Relaxed structures from a DFT study of the aqueous cleavage of the Ga-N bond of [Ga(OH)3-NH2]⁻ (a cluster model of GaN in an alkali) by H2O2 (keeping its O-O bond); 3 further explicit waters

They can include metastable forms and fragments. Learned potentials proposed many of the starting structures.

The reactants' complex (1 Ga, 13 H, 1 N and 8 O atoms, charge -1, singlet), relaxed in B3LYP-D4 in a continuum of water:
23
pbc="F F F"
O 0.641 -2.228 -0.321
Ga 0.134 -0.444 0.099
O 0.111 0.12 1.922
O -0.147 0.797 -1.312
N 2.275 -0.036 0.029
O -2.004 1.574 2.237
O -2.963 0.496 2.07
O -1.796 2.735 -0.33
O 1.986 -2.207 -2.646
O -1.789 -0.832 0.223
H -0.156 -2.775 -0.378
H 0.959 0.464 2.233
H 0.676 1.17 -1.658
H 2.781 -0.588 0.726
H 2.658 -0.298 -0.884
H -1.117 1.075 2.209
H 2.518 0.945 0.189
H -1.926 2.404 0.586
H -1.191 2.059 -0.73
H 1.653 -1.426 -3.111
H 1.462 -2.231 -1.797
H -2.558 -0.038 1.288
H -2.206 -0.737 -0.645

The products' complex (1 Ga, 13 H, 1 N and 8 O atoms, charge -1, singlet), relaxed in B3LYP-D4 in a continuum of water:
23
pbc="F F F"
O 2.131 -0.139 0.475
Ga 1.434 0.125 -1.227
O 1.023 -1.586 -1.836
O 2.671 1.064 -2.24
N -0.702 1.454 2.014
O -0.042 2.296 -0.449
O -0.225 1.054 -1.194
O -2.556 -0.122 -0.576
O 0.332 -1.616 1.922
O -1.083 -2.5 -0.357
H 2.322 0.702 0.917
H 0.864 -1.603 -2.791
H 2.268 1.423 -3.045
H -1.698 1.557 2.222
H -0.195 1.925 2.767
H -0.292 2.008 0.501
H -1.705 0.361 -0.768
H -2.826 0.185 0.302
H -1.707 -1.743 -0.416
H -0.215 -1.988 1.194
H 1.015 -1.084 1.443
H -0.332 -2.226 -0.945
H -0.482 0.455 2.085

An intermediate (1 Ga, 13 H, 1 N and 8 O atoms, charge -1, singlet), relaxed in B3LYP-D4 in a continuum of water:
23
pbc="F F F"
O -2.042 -1.842 -1.294
Ga -0.912 -0.636 -0.398
O -1.343 1.207 -0.358
O 0.617 -1.37 0.494
N -2.103 -0.844 1.348
O 0.345 -0.29 -1.957
O 1.298 -1.396 -2.062
O 1.944 1.73 -1.377
O -0.169 2.121 1.941
O 2.191 0.718 1.219
H -1.739 -1.954 -2.207
H -0.886 1.684 -1.065
H 0.4 -2.054 1.144
H -2.157 -1.811 1.679
H -3.063 -0.531 1.182
H -1.734 -0.281 2.118
H 1.361 -1.662 -1.111
H 2.707 1.659 -1.97
H 1.334 0.972 -1.636
H -0.653 1.845 1.121
H 0.707 1.692 1.821
H 1.657 -0.099 1.037
H 2.239 1.143 0.332

A reactant or product on its own (1 Ga, 4 H and 5 O atoms, charge -1, singlet), relaxed in B3LYP-D4 in a continuum of water:
10
pbc="F F F"
O -1.228 -1.936 0.622
O -0.974 -1.16 -0.59
Ga 0.083 0.35 -0.108
O 1.62 -0.364 0.65
O -0.763 1.434 1.139
O 0.311 1.293 -1.695
H -0.537 -2.62 0.584
H 2.198 0.331 0.997
H -1.516 1.9 0.745
H 0.806 0.771 -2.344
